Crystal record: Ti3WC2N2 (R-3m)

This crystal was derived from Ti3TaC2N2 (R-3m; itself a constructed crystal) by replacing Ta by W.

How was it computed?
The geometry is from r2SCAN (VASP, 520 eV cutoff) under symmetry constraints. Single-point runs followed with RPA@r2SCAN (VASP). Values from PBEsol (VASP) and the machine-learned potential PET-OMAD-S follow a separate relaxation.

Computing times, on virtual CPUs of a shared Intel Xeon server
Method | k-points | One run
r2SCAN (VASP) | 14×14×14 | 3 min on 6 CPUs
PBEsol (VASP) | 14×14×14 | 3.5 min on 2 CPUs
RPA@r2SCAN (VASP) | n/a | 72 min on 16 CPUs
PET-OMAD-S | n/a | under 1 s on 1 CPU
One run is the wall time to compute the 8-atom cell from scratch, at fixed geometry with those k-points, plus any analysis of its bands, orbitals and charges, which differs between methods. The RPA's time for a cell covers about twenty starts of its program, on the primitive cell and several k-meshes, which count as one run.

The formation energy's elemental references include diamond-cubic C. The RPA's numerical error is about 5 meV per atom in a crystal with a clear gap and 15 in one without, or at times three times that, so it doesn't resolve smaller differences. The density of states is a broadened average over interpolated bands, and can be 20% or more from the value at the Fermi level itself.

What does the calculation predict?
Property | r2SCAN | PBEsol | RPA@r2SCAN | PET-OMAD-S
Formation energy (eV/atom) | −1.259 | −1.226 | −1.125 | −1.237
Volume per atom (Å³) | 9.90 | 9.69 | n/a | 9.67
Bulk modulus (GPa) | n/a | n/a | n/a | 273
Density of states at E_F (states/eV per atom) | 0.39 | 0.40 | n/a | n/a

It has no band gap in r2SCAN, and the states at the Fermi level are mainly Ti d.

What is known of its stability?
At 0 K, PET-OMAD-S finds it unstable, with imaginary vibration in a supercell of 32 atoms (down to 137i cm⁻¹).

Where are the atoms?
data_Ti3WC2N2
_symmetry_space_group_name_H-M 'R-3m'
_symmetry_Int_Tables_number 166
_cell_length_a 3.033
_cell_length_b 3.033
_cell_length_c 29.81
_cell_angle_alpha 90
_cell_angle_beta 90
_cell_angle_gamma 120
loop_
_atom_site_label
_atom_site_fract_x
_atom_site_fract_y
_atom_site_fract_z
C1 0 0 0.1238
N1 0 0 0.374
Ti1 0 0 0
Ti2 0 0 0.2503
W1 0 0 0.5